Relaxed structures from a DFT study of these cases:
- an O vacancy with added 2 H near the interface of amorphous Al2O3 on β-Ga2O3(-201)
- an O vacancy near the interface of amorphous Al2O3 on β-Ga2O3(-201)

They can include metastable forms and reference structures, such as a clean host or a free molecule. Learned potentials proposed many of the starting structures, and made any amorphous part.

A periodic cell (Al48Ga60H2O161, charge +2), relaxed in r2SCAN:
271
Lattice="10.5862 0 0 0.3246 10.5813 0 0 0 25.3893" pbc="T T T"
Al 0.462 9.936 0.033
Ga 5.972 8.681 0.133
Ga 3.684 6.657 0.219
Ga 7.829 0.142 0.424
Ga 9.884 2.253 0.356
Ga 1.693 4.236 0.445
O 3.379 4.857 0.832
O 5.45 6.941 0.795
O 0.989 2.674 1.098
O 0.401 5.515 1.081
O 7.603 9.077 1.053
O 4.767 9.95 1.111
O 9.592 0.468 1.188
O 3.886 1.912 1.242
O 6.211 4.016 1.161
O 8.392 6.134 1.168
O 6.654 1.429 1.272
O 2.615 7.686 1.291
O 10.49 8.488 1.315
O 1.851 10.427 1.319
O 8.824 3.38 1.421
Ga 6.464 5.878 2.017
Ga 4.345 3.756 2.085
Ga 2.084 1.596 2.231
Ga 1.042 7.178 2.239
Ga 8.695 8.017 2.185
Ga 3.218 9.272 2.16
Ga 5.077 0.786 2.413
Ga 7.277 2.89 2.477
Ga 9.391 4.939 2.474
Ga 10.847 10.105 2.63
O 4.949 5.299 3.138
O 2.775 3.199 3.18
O 7.13 7.348 3.168
O 3.324 0.379 3.298
O 5.512 2.519 3.336
O 9.901 6.706 3.264
O 7.675 4.629 3.359
O 2.07 6.03 3.444
O 4.285 8.189 3.432
O 1.495 8.823 3.408
O 0.639 1.064 3.501
O 9.269 9.435 3.469
O 6.453 10.257 3.528
O 8.325 1.767 3.619
O 10.519 3.928 3.592
Ga 3.788 6.49 3.94
Ga 5.992 8.529 4.001
Ga 7.801 0.094 4.147
Ga 10.017 2.254 4.144
Ga 1.663 4.35 4.063
Ga 3.198 0.512 5.143
Ga 9.762 6.87 5.123
Ga 5.385 2.639 5.182
Ga 7.572 4.754 5.195
Ga 1.391 8.942 5.237
O 4.889 0.96 5.74
O 7.071 3.082 5.779
O 9.265 5.206 5.756
O 0.846 7.279 5.768
O 3.065 9.434 5.774
O 1.493 4.479 5.943
O 3.673 6.597 5.867
O 5.87 8.701 5.9
O 7.697 0.248 6
O 2.069 1.698 5.975
O 9.884 2.369 6.006
O 4.233 3.824 5.957
O 6.428 5.942 5.964
O 8.623 8.043 5.958
O 10.807 10.145 5.998
Ga 4.854 5.376 6.921
Ga 1.905 6.223 6.944
Ga 7.064 7.482 6.938
Ga 4.109 8.338 6.923
Ga 0.514 1.117 6.975
Ga 8.12 2.001 6.996
Ga 2.68 3.239 6.958
Ga 10.308 4.13 6.979
Ga 9.246 9.572 6.974
Ga 6.262 10.468 6.954
O 9.324 0.745 8.017
O 6.559 1.425 8.016
O 0.935 2.889 8.011
O 8.756 3.542 8.013
O 3.101 5.011 7.985
O 0.361 5.647 8.036
O 5.289 7.114 7.973
O 2.548 7.754 7.977
O 7.47 9.22 7.989
O 4.733 9.868 7.995
O 1.534 0.06 8.243
O 3.698 2.19 8.23
O 5.875 4.33 8.234
O 8.085 6.441 8.238
O 10.261 8.529 8.269
Ga 3.244 0.486 8.734
Ga 5.396 2.633 8.728
Ga 7.593 4.749 8.709
Ga 9.786 6.841 8.797
Ga 1.396 8.942 8.751
Ga 2.932 5.163 9.823
Ga 5.162 7.263 9.812
Ga 7.344 9.357 9.825
Ga 9.22 0.863 9.855
Ga 0.821 3.025 9.855
O 0.308 1.354 10.443
O 4.617 5.605 10.437
O 2.511 3.489 10.482
O 6.847 7.695 10.451
O 9.009 9.782 10.505
O 3.115 0.627 10.616
O 8.071 2.094 10.603
O 5.269 2.772 10.623
O 10.253 4.235 10.632
O 7.502 4.878 10.598
O 3.998 8.43 10.61
O 1.26 9.074 10.633
O 6.181 10.568 10.592
O 1.799 6.348 10.674
O 9.626 7.013 10.709
Ga 5.744 4.536 11.493
Ga 1.352 0.269 11.633
Ga 6.505 1.517 11.556
Ga 3.545 2.349 11.644
Ga 8.706 3.628 11.613
Ga 7.874 6.56 11.617
Ga 10.167 8.728 11.633
Ga 4.623 9.98 11.591
Ga 0.277 5.743 11.71
Ga 2.476 7.854 11.658
O 6.923 3.305 12.605
O 6.31 6.025 12.634
O 10.687 10.28 12.643
O 4.703 1.145 12.721
O 2.006 1.791 12.659
O 9.142 5.377 12.745
O 2.841 9.577 12.659
O 7.515 0.48 12.803
O 0.62 7.535 12.827
O 5.65 8.913 12.794
O 9.712 2.612 12.868
O 4.348 3.86 12.889
O 1.372 4.655 12.856
O 3.474 6.803 12.948
O 8.402 8.103 12.876
Ga 9.209 0.925 13.351
Ga 0.844 2.989 13.405
Ga 5.179 7.257 13.43
Ga 7.235 9.489 13.447
Ga 3.017 5.121 13.521
H 8.427 7.58 13.732
Al 5.902 3.409 14.017
Al 2.735 9.692 14.426
Al 4.557 1.123 14.561
Al 9.217 5.406 14.564
Al 0.53 7.65 14.664
O 6.134 1.857 14.88
O 4.388 10.074 14.913
O 1.275 0.256 15.132
H 8.874 3.899 15.076
O 0.203 5.971 15.13
O 8 6.565 15.066
O 9.08 1.01 15.18
O 0.741 2.913 15.233
O 5.5 4.612 15.209
O 2.131 8.229 15.195
O 2.831 5.046 15.313
O 5.395 7.413 15.272
O 7.236 9.592 15.267
O 3.49 2.319 15.379
O 9.938 8.797 15.43
Al 6.458 6.056 15.806
Al 1.845 1.714 16.033
Al 7.247 0.859 16.083
Al 10.551 10.403 16.122
Al 3.984 3.922 16.202
Al 5.542 9.086 16.175
Al 9.713 2.733 16.272
Al 1.345 5.184 16.497
Al 8.458 8.552 16.616
O 7.956 2.445 16.886
O 5.553 0.249 16.957
Al 2.333 8.33 17.018
O 0.099 1.387 17.132
O 10.48 4.186 17.212
O 6.982 5.305 17.29
O 3.949 9.069 17.27
O 8.64 10.333 17.265
O 1.472 6.807 17.362
O 6.755 8.201 17.363
O 1.021 9.494 17.444
O 2.629 4.199 17.495
O 2.573 1.046 17.562
O 5.089 3.591 17.686
O 9.282 7.276 17.699
Al 4.073 0.174 17.927
Al 6.976 3.469 18.027
Al 1.048 0.441 18.323
Al 8.201 5.992 18.342
Al 0.322 7.442 18.725
Al 3.809 4.151 18.784
Al 7.775 0.53 18.896
Al 10.191 4.126 18.955
O 8.436 4.294 18.955
O 6.645 1.939 19.09
Al 6.594 8.285 19.157
O 10.671 5.773 19.566
O 2.091 7.926 19.61
O 4.396 0.46 19.66
O 4.169 5.6 19.686
O 7.459 6.813 19.714
O 4.897 8.364 19.731
O 7.532 9.635 19.746
O 9.154 0.699 19.905
O 0.454 2.885 19.864
O 10.291 8.609 19.933
O 1.172 0.179 19.982
O 3.487 2.94 20.015
Al 3.587 7.204 20.16
Al 5.243 2.087 20.266
Al 1.934 3.073 20.833
Al 4.413 9.747 20.817
Al 10.529 1.283 20.939
Al 1.225 9.114 20.88
Al 9.059 9.601 20.913
O 5.82 3.733 20.951
Al 0.319 5.829 21.323
Al 5.03 5.311 21.354
Al 7.982 6.494 21.396
O 1.662 4.669 21.671
O 9.236 5.235 21.834
O 4.079 6.869 21.832
O 2.915 9.429 21.776
O 8.645 8.027 21.934
O 10.601 10.24 21.941
O 5.425 1.479 21.956
O 1.563 1.829 21.966
O 0.91 7.338 22
O 6.404 6.251 22.077
O 5.545 9.326 22.096
O 9.493 2.21 22.248
O 8.149 10.552 22.328
Al 6.165 0.074 22.761
Al 5.611 3.135 22.761
O 4.289 4.4 22.759
Al 5.483 7.651 22.845
Al 8.891 3.737 22.908
Al 9.256 0.653 23.24
Al 2.651 4.76 23.176
O 7.192 3.706 23.49
Al 3.106 9.411 23.573
Al 1.738 1.72 23.692
Al 0.985 7.372 23.741
Al 8.627 8.282 23.69
O 6.919 7.961 24.004
O 3.058 0.533 24.106
O 2.062 3.408 24.157
O 2.197 6.132 24.22
O 9.872 7.036 24.241
O 4.271 8.163 24.206
O 1.527 8.954 24.269
O 0.237 1.028 24.371
O 5.274 2.414 24.403
O 9.756 4.145 24.417
O 9.409 9.724 24.415
O 6.205 10.499 24.514
O 8.26 1.671 24.685
Al 4.492 0.973 25.148
Al 6.821 2.882 25.144
Al 9.587 5.656 25.302

A periodic cell (Al48Ga60H2O161, charge +2), relaxed in r2SCAN:
271
Lattice="10.5862 0 0 0.3246 10.5813 0 0 0 25.3893" pbc="T T T"
Al 0.468 9.927 0.039
Ga 5.975 8.677 0.134
Ga 3.686 6.651 0.229
Ga 7.833 0.14 0.431
Ga 9.885 2.248 0.361
Ga 1.693 4.232 0.445
O 3.382 4.851 0.823
O 5.453 6.939 0.792
O 7.608 9.072 1.044
O 0.991 2.668 1.09
O 0.405 5.513 1.077
O 4.767 9.95 1.105
O 9.595 0.466 1.186
O 3.886 1.91 1.238
O 6.208 4.015 1.158
O 8.393 6.133 1.166
O 6.654 1.431 1.262
O 2.613 7.688 1.286
O 10.492 8.487 1.314
O 1.852 10.425 1.318
O 8.816 3.383 1.409
Ga 6.462 5.878 2.023
Ga 4.343 3.757 2.087
Ga 2.082 1.597 2.233
Ga 1.042 7.18 2.244
Ga 8.695 8.018 2.189
Ga 3.216 9.271 2.164
Ga 5.072 0.789 2.417
Ga 7.273 2.894 2.479
Ga 9.386 4.941 2.478
Ga 10.846 10.107 2.636
O 4.942 5.303 3.134
O 2.768 3.204 3.172
O 7.126 7.353 3.164
O 3.32 0.381 3.297
O 5.508 2.521 3.333
O 9.898 6.71 3.263
O 7.668 4.633 3.357
O 2.07 6.029 3.438
O 4.285 8.189 3.425
O 1.492 8.826 3.41
O 0.634 1.07 3.498
O 9.264 9.44 3.466
O 6.454 10.257 3.517
O 8.324 1.766 3.606
O 10.518 3.927 3.581
Ga 3.785 6.493 3.948
Ga 5.989 8.533 4.006
Ga 10.011 2.258 4.149
Ga 1.66 4.353 4.067
Ga 7.797 0.098 4.152
Ga 3.191 0.521 5.146
Ga 9.753 6.88 5.125
Ga 5.376 2.648 5.184
Ga 7.559 4.767 5.198
Ga 1.38 8.951 5.243
O 4.885 0.967 5.731
O 9.256 5.213 5.745
O 7.065 3.088 5.766
O 0.839 7.285 5.763
O 3.057 9.442 5.77
O 4.219 3.839 5.94
O 1.484 4.487 5.94
O 6.41 5.96 5.946
O 3.659 6.609 5.867
O 5.861 8.715 5.898
O 7.687 0.261 5.999
O 2.061 1.709 5.971
O 9.867 2.383 6.004
O 8.612 8.053 5.955
O 10.795 10.161 5.993
Ga 4.845 5.385 6.92
Ga 7.05 7.492 6.939
Ga 4.095 8.352 6.929
Ga 0.503 1.129 6.976
Ga 8.105 2.022 7.005
Ga 2.675 3.251 6.957
Ga 10.288 4.142 6.979
Ga 1.895 6.234 6.951
Ga 9.232 9.587 6.975
Ga 6.252 10.483 6.96
O 9.312 0.767 8.017
O 6.548 1.439 8.017
O 0.915 2.893 7.992
O 8.734 3.565 8.023
O 3.097 5.023 7.981
O 0.348 5.656 8.028
O 5.274 7.128 7.962
O 2.53 7.774 7.979
O 7.46 9.234 7.986
O 4.72 9.885 7.995
O 3.702 2.203 8.223
O 5.87 4.337 8.216
O 8.068 6.445 8.232
O 1.521 0.076 8.252
O 10.252 8.542 8.254
Ga 3.235 0.506 8.741
Ga 5.395 2.65 8.755
Ga 7.567 4.765 8.756
Ga 9.77 6.856 8.778
Ga 1.378 8.959 8.77
Ga 0.794 3.024 9.831
Ga 2.961 5.157 9.83
Ga 5.148 7.271 9.804
Ga 7.339 9.375 9.825
Ga 9.2 0.878 9.857
O 2.471 3.488 10.432
O 4.64 5.617 10.435
O 6.829 7.713 10.428
O 0.28 1.37 10.467
O 9.006 9.801 10.49
O 5.861 0.001 10.603
O 3.108 0.649 10.62
O 8.055 2.096 10.643
O 5.29 2.788 10.637
O 10.228 4.221 10.626
O 7.465 4.895 10.643
O 3.996 8.445 10.619
O 1.817 6.342 10.676
O 9.637 7 10.677
O 1.233 9.088 10.652
Ga 1.346 0.269 11.624
Ga 6.473 1.535 11.6
Ga 3.525 2.416 11.642
Ga 8.674 3.645 11.597
Ga 5.677 4.543 11.642
Ga 0.265 5.75 11.645
Ga 7.863 6.63 11.622
Ga 2.447 7.882 11.646
Ga 4.63 10 11.585
Ga 10.07 8.724 11.702
O 4.728 1.186 12.696
O 1.988 1.798 12.658
O 6.92 3.32 12.695
O 4.135 3.96 12.674
O 9.125 5.383 12.709
O 6.317 6.072 12.683
O 2.865 9.607 12.662
O 10.694 10.289 12.672
O 0.636 7.537 12.825
O 8.463 8.115 12.785
O 5.667 8.956 12.824
O 7.514 0.505 12.856
O 1.269 4.692 12.895
O 9.655 2.667 12.959
O 3.434 6.865 12.963
Ga 9.22 0.931 13.36
Ga 0.833 2.989 13.391
Ga 2.962 5.154 13.447
Ga 5.146 7.299 13.391
Ga 7.335 9.43 13.403
H 7.98 7.217 14.259
Al 6.715 3.395 14.429
Al 2.815 9.706 14.421
Al 4.65 1.203 14.488
Al 9.241 5.406 14.454
Al 0.547 7.648 14.637
H 8.375 4.016 14.907
O 4.458 10.15 14.923
O 6.273 1.783 14.965
O 7.985 6.586 15.023
O 1.354 0.261 15.149
O 10.75 5.957 15.141
O 9.162 0.985 15.221
O 0.745 2.895 15.248
O 5.62 4.565 15.174
O 2.156 8.238 15.174
O 2.869 5.061 15.268
O 5.392 7.424 15.258
O 7.306 9.539 15.271
O 3.551 2.327 15.353
O 9.986 8.789 15.466
Al 6.392 6.082 15.84
Al 1.942 1.726 16.025
Al 7.296 0.764 16.128
Al 4.044 3.922 16.11
Al 5.587 9.098 16.149
Al 10.688 10.368 16.084
Al 9.796 2.6 16.359
Al 1.377 5.147 16.467
Al 8.508 8.601 16.677
O 8.004 2.483 16.841
O 5.629 0.19 17.013
Al 2.385 8.284 16.983
O 0.16 1.322 17.177
O 10.467 4.149 17.195
O 7.084 5.314 17.23
O 3.99 9.041 17.244
O 1.514 6.766 17.341
O 8.642 10.338 17.329
O 2.653 4.137 17.429
O 6.788 8.154 17.355
O 1.092 9.451 17.444
O 2.64 1.027 17.558
O 5.14 3.634 17.644
O 9.322 7.28 17.695
Al 4.124 0.134 17.929
Al 7.014 3.468 18.032
Al 1.136 0.388 18.329
Al 8.25 5.999 18.347
Al 3.825 4.131 18.735
Al 0.372 7.44 18.722
Al 7.765 0.507 18.947
Al 10.204 4.115 18.956
O 8.448 4.291 18.96
O 6.658 1.938 19.07
Al 6.599 8.261 19.155
O 10.682 5.764 19.551
O 2.096 7.897 19.607
O 4.418 0.441 19.663
O 4.172 5.579 19.656
O 7.475 6.795 19.71
O 4.9 8.348 19.717
O 7.532 9.605 19.766
O 9.149 0.687 19.936
O 0.47 2.875 19.855
O 10.305 8.597 19.929
O 1.187 0.157 19.99
O 3.5 2.927 19.977
Al 3.596 7.18 20.149
Al 5.25 2.079 20.262
Al 1.954 3.065 20.822
Al 4.424 9.727 20.82
Al 10.543 1.268 20.944
O 5.832 3.719 20.936
Al 1.232 9.091 20.898
Al 9.075 9.581 20.931
Al 5.037 5.292 21.341
Al 0.33 5.82 21.317
Al 7.992 6.48 21.402
O 1.677 4.663 21.656
O 9.249 5.221 21.823
O 4.09 6.847 21.815
O 2.927 9.408 21.776
O 5.442 1.466 21.948
O 8.658 8.011 21.939
O 10.616 10.222 21.946
O 1.58 1.822 21.958
O 0.917 7.332 21.996
O 6.41 6.235 22.068
O 5.562 9.307 22.087
O 9.508 2.199 22.248
O 8.159 10.537 22.332
O 4.292 4.377 22.738
Al 6.174 0.059 22.762
Al 5.622 3.12 22.761
Al 5.491 7.635 22.846
Al 8.902 3.724 22.91
Al 9.264 0.644 23.249
Al 2.659 4.75 23.173
O 7.199 3.696 23.484
Al 3.111 9.402 23.578
Al 1.744 1.714 23.69
Al 0.99 7.362 23.743
Al 8.633 8.272 23.7
O 6.924 7.947 24.001
O 3.065 0.526 24.099
O 2.064 3.402 24.151
O 2.205 6.125 24.209
O 9.878 7.024 24.238
O 4.276 8.151 24.195
O 1.531 8.945 24.267
O 0.244 1.019 24.367
O 5.281 2.402 24.398
O 9.764 4.142 24.412
O 9.418 9.714 24.415
O 6.205 10.487 24.509
O 8.266 1.662 24.679
Al 4.496 0.964 25.152
Al 6.824 2.874 25.152
Al 9.589 5.648 25.305

A periodic cell (Al48Ga60H2O161), relaxed in r2SCAN:
271
Lattice="10.5862 0 0 0.3246 10.5813 0 0 0 25.3893" pbc="T T T"
Al 0.473 9.922 0.036
Ga 5.976 8.675 0.131
Ga 3.692 6.643 0.23
Ga 7.837 0.14 0.422
Ga 9.888 2.242 0.351
Ga 1.702 4.223 0.451
O 3.395 4.842 0.804
O 5.461 6.932 0.772
O 7.619 9.066 1.019
O 0.995 2.656 1.071
O 6.211 4.013 1.141
O 0.416 5.506 1.056
O 8.399 6.125 1.142
O 4.772 9.95 1.084
O 9.598 0.465 1.173
O 6.66 1.434 1.238
O 3.891 1.906 1.223
O 2.611 7.69 1.26
O 10.498 8.487 1.293
O 1.854 10.423 1.301
O 8.807 3.385 1.373
Ga 6.466 5.872 2.013
Ga 4.35 3.753 2.081
Ga 2.084 1.593 2.226
Ga 1.046 7.179 2.236
Ga 8.7 8.014 2.179
Ga 3.216 9.268 2.157
Ga 5.067 0.789 2.416
Ga 7.275 2.893 2.471
Ga 9.385 4.941 2.469
Ga 10.848 10.106 2.63
O 2.766 3.205 3.144
O 4.945 5.302 3.112
O 7.127 7.352 3.135
O 9.9 6.708 3.24
O 3.318 0.377 3.28
O 5.51 2.519 3.316
O 7.669 4.632 3.337
O 2.076 6.02 3.405
O 4.29 8.18 3.39
O 1.496 8.821 3.392
O 9.263 9.44 3.44
O 0.636 1.07 3.479
O 10.526 3.919 3.55
O 6.462 10.248 3.482
O 8.335 1.761 3.574
Ga 3.787 6.487 3.943
Ga 5.99 8.527 3.995
Ga 7.797 0.098 4.14
Ga 10.015 2.257 4.148
Ga 1.664 4.35 4.066
Ga 3.176 0.532 5.138
Ga 9.744 6.88 5.115
Ga 5.368 2.656 5.177
Ga 7.552 4.771 5.187
Ga 1.371 8.95 5.234
O 4.879 0.967 5.7
O 7.065 3.088 5.744
O 9.253 5.208 5.726
O 0.835 7.279 5.741
O 3.05 9.444 5.741
O 3.644 6.611 5.844
O 4.203 3.844 5.917
O 1.475 4.487 5.929
O 6.398 5.966 5.92
O 8.597 8.059 5.924
O 5.847 8.72 5.873
O 7.68 0.273 5.975
O 2.047 1.72 5.959
O 9.862 2.39 5.992
O 10.787 10.168 5.964
Ga 4.833 5.386 6.907
Ga 1.887 6.233 6.947
Ga 7.038 7.498 6.923
Ga 4.082 8.359 6.907
Ga 6.236 10.491 6.939
Ga 0.497 1.13 6.976
Ga 8.095 2.025 6.997
Ga 2.669 3.253 6.966
Ga 10.285 4.139 6.973
Ga 9.226 9.588 6.956
O 5.25 7.125 7.927
O 7.45 9.246 7.943
O 9.31 0.767 7.988
O 6.538 1.439 8.007
O 0.904 2.9 8.001
O 8.733 3.56 8.029
O 3.09 5.021 7.971
O 0.344 5.648 8.026
O 2.526 7.775 7.967
O 4.709 9.887 7.985
O 1.514 0.079 8.249
O 3.698 2.203 8.228
O 5.86 4.335 8.207
O 8.055 6.454 8.223
O 10.248 8.538 8.235
Ga 7.557 4.769 8.742
Ga 3.228 0.507 8.765
Ga 5.391 2.649 8.779
Ga 9.768 6.852 8.777
Ga 1.374 8.958 8.774
Ga 9.189 0.88 9.826
Ga 0.758 3.066 9.845
Ga 2.94 5.168 9.826
Ga 5.045 7.301 9.758
Ga 7.287 9.447 9.772
O 6.732 7.782 10.332
O 4.624 5.631 10.432
O 8.973 9.81 10.438
O 0.242 1.408 10.48
O 2.441 3.51 10.457
O 5.8 0.024 10.601
O 3.077 0.671 10.649
O 7.992 2.058 10.622
O 3.935 8.478 10.62
O 5.271 2.808 10.667
O 10.189 4.241 10.746
O 7.479 4.91 10.66
O 1.802 6.365 10.68
O 9.603 6.971 10.684
O 1.204 9.111 10.657
Ga 8.606 3.557 11.548
Ga 7.723 6.71 11.455
Ga 1.323 0.304 11.639
Ga 6.422 1.513 11.632
Ga 4.599 9.998 11.616
Ga 3.492 2.433 11.668
Ga 5.645 4.558 11.665
Ga 0.283 5.789 11.683
Ga 2.425 7.899 11.679
Ga 10.062 8.771 11.65
O 4.707 1.197 12.725
O 1.947 1.83 12.691
O 6.923 3.355 12.726
O 4.128 3.966 12.719
O 6.322 6.101 12.657
O 8.477 8.134 12.65
O 2.848 9.631 12.692
O 10.663 10.322 12.661
O 0.667 7.578 12.828
O 5.66 8.942 12.839
O 7.482 0.477 12.874
O 1.255 4.729 12.942
O 9.582 2.721 12.997
O 9.197 5.742 13.049
O 3.437 6.872 12.983
H 9.026 6.747 13.072
Ga 9.185 0.95 13.366
Ga 0.778 3.029 13.406
Ga 5.153 7.286 13.449
Ga 7.348 9.365 13.418
Ga 2.958 5.168 13.482
Al 4.657 1.222 14.511
Al 6.714 3.445 14.469
Al 2.803 9.729 14.45
Al 0.602 7.663 14.635
Al 9.173 5.586 14.835
O 6.277 1.812 14.995
H 8.364 4.098 14.994
O 4.448 10.175 14.958
O 1.312 0.233 15.2
O 9.127 0.989 15.23
O 0.232 6.009 15.249
O 2.194 8.238 15.202
O 0.721 2.871 15.266
O 5.645 4.614 15.253
O 2.88 5.063 15.307
O 5.333 7.426 15.313
O 7.283 9.523 15.273
O 3.544 2.332 15.378
O 8.011 6.746 15.418
O 10 8.759 15.439
Al 1.925 1.706 16.014
Al 6.409 6.167 16.002
Al 7.316 0.726 16.111
Al 4.058 3.923 16.137
Al 5.57 9.096 16.162
Al 10.565 10.337 16.175
Al 9.791 2.594 16.373
Al 1.412 5.179 16.508
Al 8.461 8.35 16.484
O 8.014 2.467 16.885
O 5.652 0.173 17.041
Al 2.388 8.301 17.004
O 0.121 1.312 17.218
O 10.467 4.16 17.2
O 3.981 9.067 17.28
O 8.693 10.264 17.275
O 6.981 5.273 17.405
O 1.563 6.777 17.405
O 6.737 8.091 17.363
O 2.655 4.155 17.472
O 1.067 9.428 17.485
O 2.628 1.036 17.567
O 5.118 3.544 17.677
O 9.333 7.22 17.738
Al 4.126 0.154 17.93
Al 7.012 3.445 18.072
Al 1.131 0.381 18.334
Al 8.248 5.959 18.41
Al 0.368 7.441 18.728
Al 3.834 4.111 18.759
Al 7.802 0.466 18.891
Al 10.232 4.108 18.962
O 8.482 4.258 19.008
O 6.687 1.903 19.095
Al 6.614 8.249 19.151
O 10.717 5.749 19.568
O 2.112 7.903 19.65
O 4.42 0.437 19.669
O 4.19 5.566 19.669
O 4.915 8.334 19.727
O 7.485 6.797 19.751
O 7.55 9.593 19.752
O 9.169 0.664 19.914
O 0.492 2.863 19.861
O 1.205 0.151 19.997
O 3.513 2.917 20.01
O 10.316 8.583 19.952
Al 3.611 7.169 20.153
Al 5.272 2.061 20.261
Al 1.965 3.056 20.837
Al 4.432 9.716 20.816
Al 10.552 1.258 20.934
O 5.851 3.711 20.934
Al 1.247 9.084 20.905
Al 9.083 9.578 20.923
Al 5.056 5.284 21.344
Al 0.347 5.816 21.326
Al 8.004 6.483 21.429
O 1.69 4.654 21.669
O 9.261 5.224 21.833
O 4.106 6.839 21.821
O 2.942 9.412 21.787
O 5.45 1.46 21.949
O 10.626 10.223 21.945
O 1.587 1.813 21.967
O 0.926 7.325 22.011
O 8.667 8.016 21.955
O 6.422 6.222 22.092
O 5.58 9.3 22.077
O 9.514 2.196 22.231
O 8.17 10.544 22.316
O 4.306 4.368 22.736
Al 6.188 0.053 22.752
Al 5.636 3.112 22.758
Al 5.499 7.633 22.846
Al 8.911 3.717 22.9
Al 9.274 0.641 23.24
Al 2.677 4.745 23.179
O 7.212 3.691 23.478
Al 3.12 9.404 23.583
Al 1.754 1.71 23.697
Al 8.643 8.265 23.713
Al 1.001 7.358 23.753
O 6.932 7.945 23.999
O 3.076 0.526 24.099
O 2.081 3.397 24.151
O 2.223 6.126 24.201
O 9.887 7.017 24.239
O 4.288 8.159 24.187
O 1.538 8.946 24.261
O 0.25 1.014 24.357
O 5.295 2.398 24.392
O 9.781 4.133 24.392
O 9.428 9.712 24.404
O 6.218 10.484 24.495
O 8.276 1.654 24.658
Al 4.512 0.958 25.15
Al 6.837 2.87 25.152
Al 9.598 5.631 25.296
